Relaxed structures: amorphous In58Si23Sn13Ga6 oxide

A learned potential made each cell by melting and quenching, and DFT then relaxed it at 0 K.

A cell of the glass, with its volume free (Ga2In22O64Si9Sn5), relaxed in r2SCAN+rVV10:
102
Lattice="11.088 0 0 0 11.088 0 0 0 11.088" pbc="T T T"
Si 3.751 1.923 0.226
O 8.222 2.791 0.167
In 3.78 9.427 0.208
O 1.383 10.41 0.403
O 4.767 5.999 0.533
O 1.64 4.735 0.728
O 2.276 1.967 1.03
O 5.632 8.936 1.133
In 6.957 1.507 1.213
O 10.946 7.508 1.205
O 4.931 1.914 1.296
O 8.71 5.213 1.258
O 11.056 2.971 1.802
Si 4.594 5.812 2.149
Ga 2.171 3.565 2.228
O 3.268 9.905 2.217
In 1.758 0.167 2.333
O 3.997 4.297 2.309
O 7.91 8.419 2.434
Si 6.494 9.307 2.448
O 6.837 10.915 2.5
In 0.641 6.343 2.591
O 9.095 1.208 2.722
In 8.076 6.246 2.827
O 3.425 6.751 2.8
Si 10.365 2.156 2.999
O 6.886 2.666 3.021
O 5.959 6.039 2.965
O 2.915 2.24 3.543
O 0.263 9.605 3.455
O 0.495 1.212 3.637
In 4.929 2.892 3.639
O 1.448 4.705 3.57
O 9.98 6.804 3.682
In 9.394 9.028 3.732
In 3.83 8.581 3.783
O 5.818 8.907 3.887
Sn 7.49 1.076 4.125
O 10.062 3.266 4.175
O 1.467 7.433 4.399
Si 1.086 8.985 4.712
O 5.553 1.206 4.839
O 7.887 5.609 4.792
In 2.782 5.633 4.867
O 2.513 9.793 4.907
O 8.173 10.453 4.852
In 1.734 2.112 5.187
O 4.616 4.472 5.166
In 6.054 6.213 5.38
O 4.083 7.115 5.619
O 8.36 1.987 5.682
Si 9.673 2.856 5.705
O 9.062 8.295 5.68
In 9.595 6.339 5.761
O 0.388 9.345 6.163
O 2.281 3.953 6.319
O -0.001 2.31 6.385
Sn 7.678 9.436 6.521
In 4.893 0.576 6.644
O 9.714 4.274 6.604
O 2.482 0.898 6.683
O 0.468 6.113 6.797
O 6.394 7.894 6.805
O 6.478 4.878 7.098
Sn 1.979 10.038 7.119
In 4.552 4.217 7.358
O 3.921 9.953 7.386
Sn 0.638 4.088 7.46
O 6.503 10.752 7.517
In 4.435 7.921 7.643
O 2.229 7.987 7.749
O 4.523 2.248 7.821
O 8.896 6.381 7.846
Sn 8.113 4.593 8.133
Si 1.196 6.805 8.118
O 8.344 2.666 8.174
O 8.645 9.699 8.273
O 1.86 5.407 8.675
In 2.76 1.628 8.752
O 4.506 5.932 8.777
O 1.045 2.846 8.942
O 1.357 10.915 8.879
In 9.339 7.965 9.143
O 0.183 7.239 9.287
In 6.765 9.809 9.493
In 8.742 1.424 9.644
O 5.014 8.63 9.607
O 7.356 4.997 10.022
O 9.874 4.343 10.051
In 6.05 6.746 10.184
O 10.594 9.457 10.2
Si 0.41 10.794 10.238
O 3.591 3.18 10.261
O 7.64 7.999 10.269
O 3.755 0.539 10.396
O 10.654 1.09 10.438
In 3.068 5.46 10.439
O 7.329 0.32 10.595
O 2.563 7.742 10.789
In 0.38 3.23 10.895
Ga 0.787 8.177 10.95
Si 8.542 4.377 11.028

A cell of the glass, with its volume free (Ga2In22O64Si9Sn5), relaxed in r2SCAN+rVV10:
102
Lattice="10.8727 0 0 0 10.8727 0 0 0 10.8727" pbc="T T T"
Si 7.515 4.465 0.113
O 6.056 5.098 0.133
In 8.43 7.656 0.155
O 5.589 9.047 0.239
O 10.498 7.237 0.263
Si 1.243 7.449 0.468
O 2.086 2.881 0.57
O 1.569 5.832 0.625
O 8.55 5.571 0.741
O 4.361 6.861 0.827
O 7.763 3.107 0.998
O 4.892 2.808 1.088
O 9.388 1.006 1.24
Sn 10.506 5.275 1.233
In 4.164 4.752 1.313
O 0.609 10.427 1.333
Si 5.443 7.915 1.447
O 3.321 10.2 1.518
O 6.625 0.42 1.571
O 6.999 7.525 1.718
O 1.588 8.15 1.909
O 9.175 9.132 1.89
Si 9.988 10.519 1.955
Ga 6.362 2.239 2.052
Si 1.636 2.951 2.107
Si 1.889 9.777 2.076
O 0.048 3.45 2.17
O 2.48 4.261 2.724
O 4.873 8.423 2.875
O 1.863 1.707 3.064
In 9.469 2.162 3.1
O 10.202 6.078 3.066
In 5.604 10.381 3.228
O 4.644 5.192 3.438
In 8.38 7.934 3.416
O 10.094 0.172 3.546
O 5.149 1.606 3.529
O 7.489 2.659 3.597
O 1.811 9.922 3.724
Si 3.105 5.079 4.025
O 7.748 6.04 4.049
O 2.485 6.589 3.961
O 7.208 9.458 4.252
In 0.567 7.1 4.439
In 3.045 1.069 4.583
In 3.403 8.462 4.554
O 10.017 8.574 4.688
O 10.291 3.056 4.76
In 9.128 4.772 4.859
O 4.303 10.279 4.876
Ga 6.136 2.319 4.958
In 5.966 5.866 4.985
Sn 0.253 10.18 5.241
O 2.835 4.366 5.412
O 4.64 7.261 5.682
O 5.856 3.952 5.776
O 10.66 5.849 5.89
O 1.603 8.527 5.878
O 1.329 0.875 6.032
O 4.193 1.871 6.092
In 7.769 10.16 6.062
O 6.77 1.164 6.257
O 9.615 0.24 6.373
O 8.509 3.745 6.616
In 10.153 2.413 6.741
O 7.301 6.833 6.657
In 3.896 3.749 7.065
In 5.56 7.896 7.381
Sn 5.136 0.655 7.494
Si 0.005 5.628 7.49
O 8.811 8.781 7.471
O 6.25 9.821 7.506
O 3.394 10.461 7.696
In 6.843 3.919 7.779
O 0.201 4.057 7.805
O 5.204 5.371 7.825
Si 8.298 7.28 7.873
In 2.006 8.247 7.994
O 1.366 6.257 8.143
Sn 1.758 0.747 8.165
O 9.576 6.335 8.187
O 0.684 9.862 8.165
O 5.275 2.57 8.389
O 2.517 2.699 8.368
In 9.591 10.41 8.613
O 10.665 1.485 8.663
O 4.045 7.964 8.784
O 7.311 7.222 9.196
O 8.047 1.007 9.34
O 7.966 3.967 9.506
In 1.516 4.177 9.638
O 5.196 0.355 9.694
In 4.781 6.171 9.679
O 2.508 0.592 10.025
O 3.542 4.542 10.094
In 3.89 2.22 10.216
O 1.965 8.329 10.207
O 8.512 9.542 10.233
In 9.353 2.334 10.297
In 3.661 9.739 10.302
O 10.524 4.036 10.508
Sn 6.912 10.681 10.56

A cell of the glass, with its volume free (Ga3In21O62Si8Sn5), relaxed in r2SCAN+rVV10:
99
Lattice="10.6675 0 0 0 10.6675 0 0 0 10.6675" pbc="T T T"
O 7.979 1.21 0.015
O 5.206 2.934 0.129
In 0.571 0.664 0.302
O 7.365 4.524 0.568
Sn 8.439 9.958 0.629
In 8.814 3.072 0.808
In 7.858 6.529 0.804
O 4.004 0.705 0.926
O 1.988 9.851 0.882
In 6.012 1.286 1.145
In 3.438 5.306 1.077
O 0.052 2.648 1.193
Sn 5.33 8.563 1.159
O 3.56 7.453 1.339
O 2.892 3.304 1.629
O 9.004 8.233 1.639
O 1.378 5.559 1.697
In 0.249 7.238 1.739
O 9.908 0.101 1.797
O 6.757 10.032 1.871
Si 3.09 10.476 1.924
Ga 1.142 3.786 2.115
O 6.449 7.28 2.168
O 7.519 2.38 2.271
O 9.291 5.723 2.373
O 4.131 9.464 2.708
O 2.202 0.665 2.998
O 3.905 5.448 3.174
O 5.309 1.726 3.272
O 1.268 8.333 3.29
In 7.805 8.396 3.432
In 3.312 2.507 3.546
In 0.332 10.316 3.48
In 3.311 7.448 3.571
Si 6.714 2.542 3.655
O 1.321 3.352 3.916
Si 9.151 5.495 4.009
O 6.356 4.016 4.12
O 9.003 3.896 4.259
O 7.956 6.52 4.519
O 9.643 8.99 4.545
Ga 5.005 5.104 4.611
O 7.461 1.557 4.771
O 10.514 6.019 4.756
O 10.321 0.932 5.031
O 5.016 6.974 5.098
O 6.956 9.232 5.116
O 3.592 3.806 5.38
O 2.372 6.683 5.366
In 5.796 0.291 5.545
O 3.992 1.331 5.523
In 1.387 4.68 5.509
In 0.655 7.868 5.53
Sn 9.178 2.56 5.724
O 2.256 9.603 5.75
In 6.965 7.188 6.285
In 8.789 9.951 6.272
Si 3.496 2.555 6.503
O 5.578 5.018 6.568
In 0.973 0.442 6.686
O 1.86 2.356 6.721
O 10.339 3.915 6.765
O 7.451 2.944 6.872
O 4.737 9.707 6.941
In 3.958 6.526 7.007
O 0.008 9.238 7.135
Si 3.138 9.513 7.145
O 7.126 0.094 7.304
Si 6.815 4.365 7.349
O 8.027 5.457 7.288
O 9.667 1.308 7.434
O 2.378 5.073 7.426
O 8.26 8.358 7.611
O 0.354 6.689 7.848
O 4.264 2.644 7.888
O 5.702 7.432 7.922
O 2.852 8.101 7.903
O 2.583 10.662 8.155
In 0.401 2.78 8.441
In 7.606 1.675 8.64
Ga 9.369 5.067 8.571
Si 1.497 5.731 8.638
Sn 6.047 9.318 8.615
Sn 9.922 8.171 8.834
O 6.447 4.013 8.871
O 9.043 3.277 9.28
O 0.473 4.674 9.327
O 5.776 0.587 9.421
In 3.786 1.442 9.513
O 1.68 1.83 9.732
O 2.616 6.138 9.722
O 8.974 6.509 9.72
O 9.759 10.037 9.753
O 4.53 9.023 10.048
In 2.618 8.208 10.144
O 7.124 8.688 10.296
Si 5.969 4.292 10.39
O 0.577 7.877 10.384
O 5.168 5.643 10.625

A cell of the glass, with its volume free (Ga2In22O62Si8Sn5), relaxed in r2SCAN+rVV10:
99
Lattice="10.9297 0 0 0 10.9297 0 0 0 10.9297" pbc="T T T"
O 7.695 3.37 0.173
O 8.741 6.378 0.183
Si 9.548 9.726 0.357
Ga 0.59 1.218 0.639
O 0.597 4.94 0.575
O 7.942 9.861 0.59
Si 5.17 0.35 0.686
O 3.941 1.383 0.69
In 8.308 1.383 0.726
O 1.746 10.655 0.663
O 10.044 0.171 1.079
O 10.291 2.749 1.115
O 5.482 4.363 1.137
O 10.239 8.407 1.053
In 6.297 8.665 1.085
O 1.753 2.556 1.442
In 3.69 3.309 1.649
O 4.702 7.248 1.621
Si 0.616 3.703 1.682
O 5.554 10.602 2.125
In 9.258 6.957 2.199
In 7.061 4.071 2.394
O 8.971 4.861 2.395
In 1.961 9.761 2.417
O 7.4 7.79 2.607
O 7.657 2.014 2.652
O 3.611 5.329 3.015
Si 3.855 6.944 3.027
O 2.482 7.863 3.004
O 0.752 4.114 3.2
O 4.557 2.633 3.402
O 0.198 9.491 3.615
O 9.473 0.673 3.926
O 2.847 10.922 3.872
In 4.856 0.67 3.963
Si 8.28 1.736 4.134
O 10.116 6.741 4.077
O 6.507 4.6 4.338
In 10.085 4.672 4.279
O 4.826 7.367 4.297
In 6.975 8.345 4.482
Si 10.102 10.29 4.641
In 4.449 4.355 4.659
O 8.864 3.097 4.823
In 0.861 7.8 4.76
O 8.839 9.342 5.037
O 6.993 1.42 5.116
O 2.127 6.276 5.138
O 5.661 9.934 5.062
In 2.113 0.064 5.817
O 2.689 3.937 5.893
O 0.049 10.584 5.955
O 4.204 1.134 6.079
In 7.147 3.523 6.111
In 4.447 8.437 6.105
O 2.358 8.9 6.14
O 0.182 4.717 6.241
Si 1.771 5.235 6.284
O 7.04 7.841 6.455
O 5.137 3.82 6.652
In 6.062 0.302 6.845
O 10.65 7.737 6.764
In 8.828 8.849 7.149
O 1.837 1.543 7.221
O 8.009 5.037 7.161
O 9.723 1.944 7.286
Sn 3.551 2.712 7.308
In 9.895 5.783 7.619
O 8.053 10.733 7.591
O 1.981 6.059 7.695
O 4.635 7.134 7.715
O 5.023 9.763 7.802
O 7.112 2.1 7.934
In 6.618 6.393 8.018
In 1.375 8.159 7.986
Si 8.559 1.257 8.198
Sn 0.394 2.549 8.277
O 2.076 3.691 8.561
O 8.607 7.248 8.556
O 4.347 1.836 8.925
O 10.43 4.25 9.039
O 2.566 9.506 8.979
Sn 4.351 8.521 9.231
O 5.754 4.951 9.35
O 0.37 6.845 9.418
O 9.055 1.332 9.7
In 6.086 2.934 9.739
O 9.888 9.392 9.71
O 0.989 1.409 9.783
Sn 1.799 5.377 9.753
In 2.882 0.487 9.861
O 3.208 6.971 10.084
Ga 9.72 7.541 10.089
O 5.917 7.553 10.197
O 4.695 9.955 10.745
O 6.371 1.126 10.87
In 9.407 4.436 10.899
O 3.238 4.555 10.91
Sn 4.79 5.883 10.902

A cell of the glass, with its volume free (Ga2In22O64Si9Sn5), relaxed in r2SCAN+rVV10:
102
Lattice="10.9045 0 0 0 10.9045 0 0 0 10.9045" pbc="T T T"
O 0.691 1.626 0.085
Ga 9.087 7.067 0.179
O 10.459 4.061 0.26
O 5.762 3.645 0.523
In 6.249 5.655 0.614
O 2.608 8.203 0.697
O 9.599 0.302 1.215
Si 0.253 0.773 1.402
O 8.192 5.859 1.389
O 8.381 2.541 1.478
O 1.067 10.298 1.533
O 10.424 7.397 1.622
O 7.941 8.878 1.576
In 6.362 2.018 1.707
O 4.539 10.472 1.716
In 9.336 4.253 2.047
O 3.195 5.971 2.103
In 5.99 8.987 2.086
In 1.201 6.282 2.211
O 5.631 6.893 2.257
In 2.777 9.561 2.467
O 0.12 1.543 2.819
O 0.076 4.774 3.05
Si 4.415 6.184 3.1
In 9.113 8.082 3.146
O 6.881 0.489 3.162
In 8.953 0.896 3.237
O 2.475 3.191 3.207
O 4.916 2.214 3.272
O 1.737 8.06 3.41
O 4.927 4.68 3.499
Si 3.918 3.418 3.822
O 2.893 0.207 3.863
O 5.105 9.324 3.995
Sn 4.919 0.389 4.111
O 8.922 2.853 4.121
O 9.782 9.873 4.075
In 1.538 1.713 4.36
O 9.155 6.327 4.485
O 4.146 6.979 4.481
O 7.59 8.222 4.883
In 10.586 4.811 5.057
O 1.552 5.74 5.152
Sn 2.3 7.546 5.249
O 3.731 3.47 5.46
O 0.39 0.352 5.618
Si 8.219 2.892 5.6
O 6.638 2.969 5.593
Si 8.017 6.81 5.579
Si 10.534 9.82 5.559
O 6.546 6.144 5.774
In 5.523 8.26 5.814
O 0.783 3.106 5.855
O 0.524 8.452 5.851
O 4.44 0.922 5.975
In 5.407 4.476 6.234
O 8.886 4.243 6.274
O 3.424 8.743 6.35
O 8.814 1.581 6.405
O 6.375 10.228 6.503
In 2.193 4.447 6.802
O 9.528 9.627 6.827
O 3.773 5.79 6.899
O 8.685 6.797 7.094
Si 5.319 0.38 7.197
In 10.781 1.745 7.274
In 8.076 10.873 7.609
O 0.697 5.747 7.739
O 1.652 0.898 7.926
In 10.421 7.687 7.871
O 6.247 1.461 8.023
O 5.685 7.621 8.094
In 2.617 9.616 8.085
In 8.619 4.938 8.257
O 4.487 10.493 8.337
O 5.468 4.485 8.384
Ga 4.457 6.242 8.539
O 10.262 3.373 8.573
O 0.8 8.994 8.692
O 2.105 3.604 8.953
O 7.414 9.424 9.029
O 3.053 7.509 9.087
O 9.231 0.699 9.229
Si 6.453 8.189 9.423
Sn 5.868 2.847 9.525
O 7.74 3.575 9.516
O 9.813 6.164 9.539
Sn 2.227 1.66 9.644
Sn 0.546 4.82 9.574
O 4.163 1.882 10.061
O 7.277 6.915 10.073
O 2.559 10.576 10.159
O 9.698 8.694 10.33
In 9.345 2.449 10.357
O 4.399 6.071 10.5
In 4.682 10.699 10.498
Si 2.989 6.94 10.629
O 5.537 8.76 10.666
In 0.816 9.086 10.745
O 1.627 6.014 10.834
In 8.336 10.269 10.753
O 6.59 0.829 10.854

A cell of the glass, with its volume free (Ga2In22O64Si9Sn5), relaxed in r2SCAN+rVV10:
102
Lattice="11.0968 0 0 0 11.0968 0 0 0 11.0968" pbc="T T T"
O 3.566 1.51 0.066
In 5.63 6.081 0.224
O 7.206 9.829 0.209
O 0.117 5.125 0.403
O 7.581 5.18 0.444
O 6.637 1.252 0.796
Si 10.776 6.651 0.768
In 0.739 10.594 0.872
O 9.917 10.023 1.017
O 3.816 6.431 1.08
Sn 8.355 0.261 1.221
In 10.491 3.215 1.156
In 2.213 5.147 1.152
O 4.243 10.416 1.307
O 9.286 7.012 1.358
In 5.601 2.834 1.48
O 1.561 3.056 1.509
In 6.03 9.177 1.824
O 0.794 6.924 1.933
O 2.151 0.534 2.141
O 9.533 1.582 2.142
O 6.335 7.058 2.102
O 1.827 9.295 2.346
In 7.977 5.66 2.522
Si 2.431 2.098 2.561
O 3.966 2.523 2.585
O 9.57 4.287 2.669
Si 3.221 10.15 2.652
O 7.664 10.1 2.784
O 6.339 4.207 2.966
O 4.311 8.793 3.024
In 4.399 6.654 3.159
O 2.747 5.36 3.265
Sn 0.857 7.984 3.608
In 9.387 2.692 3.992
O 3.634 10.846 4.047
O 1.863 2.347 4.064
O 8.767 6.814 4.191
O 10.564 9.26 4.234
In 8.454 8.966 4.335
O 7.475 2.134 4.741
Ga 6.139 3.402 4.695
In 2.574 4.187 4.924
O 0.289 6.432 4.857
O 2.318 8.242 4.913
O 5.048 7.12 5.064
O 10.069 1.124 5.187
Si 9.835 6.024 5.215
O 4.407 3.088 5.264
O 6.531 9.549 5.33
O 9.533 4.424 5.363
In 4.405 9.173 5.359
In 3.363 1.263 5.455
O 6.634 4.588 5.994
In 10.887 10.375 6.103
O 8.757 9.74 6.339
O 1.681 0.226 6.353
O 2.993 5.704 6.409
In 8.497 1.436 6.472
O 4.477 10.98 6.558
O 1.937 3.159 6.66
In 5.136 5.841 6.691
O 9.465 6.538 6.715
Sn 1.889 7.453 6.727
Si 7.167 9.942 6.783
In 8.253 4.841 7.285
O 0.359 8.673 7.256
Ga 1.053 1.687 7.424
O 3.454 8.511 7.382
O 7.149 0.307 7.513
O 6.825 6.532 7.73
O 10.535 0.706 7.82
O 8.816 2.878 7.873
O 6.422 9.077 7.937
In 3.246 10.463 8.122
In 2.285 4.559 8.219
O 1.136 6.274 8.184
O 4.519 4.61 8.396
In 10.39 7.207 8.505
O 2.413 1.218 8.675
Si 6.983 7.775 8.73
O 0.492 2.98 8.884
O 5.474 2.124 9.034
O 8.554 8.186 9.051
O 7.001 4.261 9.209
O 9.185 5.498 9.244
Sn 9.881 1.901 9.32
Si 5.46 3.667 9.346
In 6.56 0.493 9.654
O 4.706 10.566 9.78
O 6.219 7.574 10.125
O 8.617 0.593 10.172
Si 8.272 4.595 10.205
Sn 1.934 2.291 10.309
O 2.49 4.192 10.288
O 10.852 7.677 10.585
O 2.265 10.302 10.594
O 9.093 3.259 10.669
O 5.144 4.042 10.936
O 0.192 1.429 10.975
Si 3.688 11 10.965
In 8.857 8.563 11.057
